Relaxed structures: P3221 SiO2(10-10) on Cmc21 Si2N2O(100)

1 cell of SiO2(10-10) on 1 of Si2N2O(100), with [1-210] along [001]; the film is strained by +2.0% and −0.5% in the plane and −0.4% along its normal. The learned potential PET-MAD placed the film on the substrate, for up to three pairs of terminations. DFT then relaxed up to 6 Å on each side of the interface, with the rest of the substrate held and the rest of the film rigid, and the same atoms of each slab alone.

The interface (20 N, 40 O and 35 Si atoms), relaxed in r2SCAN+rVV10:
95
Lattice="4.8488 0 0 0 5.4893 0 0 0 57.6" pbc="T T F"
O 0.34 1.614 6.99
Si 0.057 1.877 8.459
N 3.216 2.065 9.031
Si 2.4 3.494 9.017
N 0.759 3.452 9.055
N 3.203 4.841 9.549
N 0.746 0.736 9.647
Si 2.412 0.851 9.949
Si 0.031 4.72 9.957
O 2.706 1.145 11.522
O 0.224 4.321 11.523
Si 2.423 0.83 13.091
Si 4.848 4.659 13.091
N 0.749 0.682 13.454
N 3.174 4.807 13.454
N 3.174 2.062 14.031
N 0.749 3.427 14.031
Si 4.848 1.915 14.393
Si 2.423 3.575 14.393
O 0.255 1.574 15.961
O 2.679 3.915 15.961
Si 4.848 1.915 17.529
Si 2.423 3.575 17.529
N 3.174 2.062 17.891
N 0.749 3.427 17.891
N 0.749 0.682 18.468
N 3.174 4.807 18.468
Si 2.423 0.83 18.83
Si 4.848 4.659 18.83
O 2.679 1.171 20.398
O 0.255 4.319 20.398
Si 2.423 0.83 21.966
Si 4.848 4.659 21.966
N 0.749 0.682 22.328
N 3.174 4.807 22.328
N 3.174 2.062 22.905
N 0.749 3.427 22.905
Si 4.848 1.915 23.267
Si 2.423 3.575 23.267
O 0.281 1.585 24.834
O 2.662 3.921 24.832
Si 0.015 1.904 26.406
Si 2.43 3.56 26.397
N 3.182 2.043 26.731
N 0.765 3.409 26.812
N 0.766 0.667 27.345
N 3.188 4.787 27.321
Si 2.445 0.807 27.68
Si 0 4.657 27.736
O 2.799 1.102 29.23
O 0.158 4.427 29.333
O 0.819 2.211 30.528
Si 2.366 1.773 30.623
Si 4.802 3.563 30.682
O 3.268 3.092 30.903
O 2.484 0.666 31.789
O 0.45 4.416 31.948
Si 1.387 5.455 32.752
O 0.421 1.104 33.371
O 2.209 4.692 33.909
O 3.228 2.335 34.519
Si 4.696 1.704 34.748
Si 2.264 3.534 35.031
O 0.797 2.903 35.26
O 4.655 0.507 35.835
O 2.797 4.168 36.415
Si 3.723 5.364 36.989
O 2.797 1.071 37.565
O 4.656 4.73 38.142
O 0.796 2.334 38.719
Si 2.263 1.704 38.949
Si 4.688 3.534 39.233
O 3.221 2.903 39.462
O 2.23 0.507 40.037
O 0.372 4.168 40.617
Si 1.298 5.364 41.191
O 0.372 1.071 41.767
O 2.231 4.73 42.344
O 3.22 2.334 42.921
Si 4.687 1.704 43.151
Si 2.264 3.534 43.434
O 0.797 2.903 43.663
O 4.655 0.507 44.239
O 2.8 4.164 44.82
Si 3.725 5.361 45.391
O 2.801 1.055 45.989
O 4.653 4.746 46.558
O 0.816 2.359 47.078
Si 2.27 1.72 47.355
Si 4.707 3.533 47.63
O 3.252 2.889 47.869
O 2.13 0.549 48.475
O 0.422 4.157 49.012
Si 0.954 0.106 49.492
O 0.377 0.932 50.613

The strained slab of P3221 SiO2(10-10) alone (30 O and 15 Si atoms), relaxed in r2SCAN+rVV10:
45
Lattice="4.8488 0 0 0 5.4893 0 0 0 34.56" pbc="T T F"
O 4.482 4.91 6.896
O 1.437 2.75 7.183
Si 0.133 3.709 7.7
Si 2.516 1.875 7.895
O 3.953 2.428 8.021
O 2.215 0.619 8.782
O 0.601 4.061 9.264
Si 1.309 5.343 9.908
O 0.346 1.011 10.493
O 2.263 4.759 11.081
O 3.229 2.342 11.621
Si 4.693 1.699 11.86
Si 2.269 3.536 12.151
O 0.802 2.905 12.38
O 4.66 0.509 12.955
O 2.802 4.17 13.535
Si 3.728 5.366 14.11
O 2.803 1.073 14.685
O 4.661 4.732 15.263
O 0.802 2.336 15.84
Si 2.268 1.706 16.069
Si 4.694 3.536 16.353
O 3.227 2.905 16.582
O 2.236 0.509 17.157
O 0.378 4.17 17.737
Si 1.304 5.366 18.311
O 0.378 1.073 18.887
O 2.237 4.732 19.465
O 3.226 2.336 20.042
Si 4.693 1.706 20.271
Si 2.269 3.536 20.555
O 0.802 2.905 20.784
O 4.66 0.509 21.359
O 2.806 4.167 21.94
Si 3.73 5.363 22.512
O 2.807 1.057 23.11
O 4.659 4.748 23.678
O 0.822 2.361 24.199
Si 2.276 1.722 24.475
Si 4.713 3.535 24.751
O 3.258 2.891 24.989
O 2.136 0.551 25.596
O 0.427 4.159 26.132
Si 0.96 0.108 26.612
O 0.383 0.934 27.734

The interface (20 N, 40 O and 35 Si atoms), relaxed in r2SCAN+rVV10:
95
Lattice="4.8488 0 0 0 5.4893 0 0 0 57.6" pbc="T T F"
O 0.34 1.614 7.206
Si 0.057 1.877 8.674
N 3.216 2.065 9.246
Si 2.4 3.494 9.233
N 0.759 3.452 9.271
N 3.203 4.841 9.764
N 0.746 0.736 9.862
Si 2.412 0.851 10.165
Si 0.031 4.72 10.173
O 2.706 1.145 11.738
O 0.224 4.321 11.738
Si 2.423 0.83 13.307
Si 4.848 4.659 13.307
N 0.749 0.682 13.669
N 3.174 4.807 13.669
N 3.174 2.062 14.246
N 0.749 3.427 14.246
Si 4.848 1.915 14.608
Si 2.423 3.575 14.608
O 0.255 1.574 16.176
O 2.679 3.915 16.176
Si 4.848 1.915 17.744
Si 2.423 3.575 17.744
N 3.174 2.062 18.106
N 0.749 3.427 18.106
N 0.749 0.682 18.683
N 3.174 4.807 18.683
Si 2.423 0.83 19.046
Si 4.848 4.659 19.046
O 2.679 1.171 20.613
O 0.255 4.319 20.613
Si 2.423 0.83 22.181
Si 4.848 4.659 22.181
N 0.749 0.682 22.544
N 3.174 4.807 22.544
N 3.174 2.062 23.12
N 0.749 3.427 23.12
Si 4.848 1.915 23.483
Si 2.423 3.575 23.483
O 2.667 3.899 25.041
O 0.275 1.631 25.068
Si 0.062 1.961 26.65
Si 2.477 3.606 26.62
N 3.242 2.121 27.029
N 0.824 3.46 27.071
N 3.258 4.875 27.426
N 0.835 0.735 27.579
Si 2.511 0.848 27.925
Si 0.039 4.724 27.927
O 2.895 0.955 29.508
O 4.845 4.604 29.561
Si 3.958 0.166 30.458
O 0.094 1.264 31.105
O 3.148 4.841 31.586
O 2.141 2.487 32.248
Si 0.663 1.88 32.477
Si 3.103 3.699 32.727
O 4.572 3.091 32.993
O 0.69 0.687 33.568
O 2.569 4.363 34.094
Si 1.641 0.049 34.702
O 2.574 1.238 35.28
O 0.721 4.891 35.858
O 4.58 2.495 36.435
Si 3.114 1.865 36.665
Si 0.688 3.695 36.949
O 2.155 3.065 37.177
O 3.146 0.668 37.753
O 0.155 4.329 38.333
Si 4.078 0.036 38.907
O 0.155 1.232 39.482
O 3.145 4.891 40.06
O 2.156 2.495 40.637
Si 0.689 1.865 40.866
Si 3.113 3.695 41.15
O 4.58 3.065 41.379
O 0.722 0.668 41.954
O 2.58 4.329 42.535
Si 1.653 0.036 43.109
O 2.579 1.232 43.684
O 0.721 4.891 44.262
O 4.58 2.495 44.839
Si 3.114 1.865 45.068
Si 0.691 3.702 45.353
O 2.153 3.057 45.601
O 3.124 0.647 46.144
O 0.194 4.39 46.724
Si 4.073 0.048 47.31
O 4.776 1.311 47.991
O 3.156 4.761 48.422
O 1.417 2.968 49.206
Si 2.865 3.507 49.316
Si 0.395 1.683 49.548
O 3.939 2.654 50.064
O 0.903 0.514 50.389

The strained slab of P3221 SiO2(10-10) alone (30 O and 15 Si atoms), relaxed in r2SCAN+rVV10:
45
Lattice="4.8488 0 0 0 5.4893 0 0 0 34.56" pbc="T T F"
O 0.463 4.189 7.307
Si 4.545 5.205 8.119
O 0.117 1.233 8.431
O 3.249 4.866 9.024
O 2.149 2.49 9.606
Si 0.682 1.871 9.806
Si 3.114 3.668 10.117
O 4.575 3.035 10.386
O 0.732 0.638 10.87
O 2.581 4.324 11.49
Si 1.651 0.031 12.052
O 2.567 1.234 12.63
O 0.718 4.888 13.208
O 4.577 2.492 13.785
Si 3.11 1.862 14.015
Si 0.685 3.692 14.298
O 2.152 3.062 14.527
O 3.143 0.665 15.102
O 0.152 4.326 15.683
Si 4.075 0.033 16.257
O 0.152 1.229 16.832
O 3.142 4.888 17.41
O 2.153 2.492 17.987
Si 0.686 1.862 18.216
Si 3.109 3.692 18.5
O 4.577 3.062 18.729
O 0.718 0.665 19.304
O 2.577 4.326 19.885
Si 1.65 0.033 20.459
O 2.576 1.229 21.034
O 0.718 4.888 21.612
O 4.577 2.492 22.189
Si 3.11 1.862 22.418
Si 0.688 3.699 22.703
O 2.15 3.054 22.951
O 3.121 0.644 23.494
O 0.191 4.387 24.074
Si 4.07 0.045 24.66
O 4.772 1.308 25.341
O 3.153 4.758 25.772
O 1.414 2.965 26.556
Si 2.861 3.504 26.666
Si 0.392 1.68 26.898
O 3.936 2.651 27.414
O 0.9 0.511 27.739
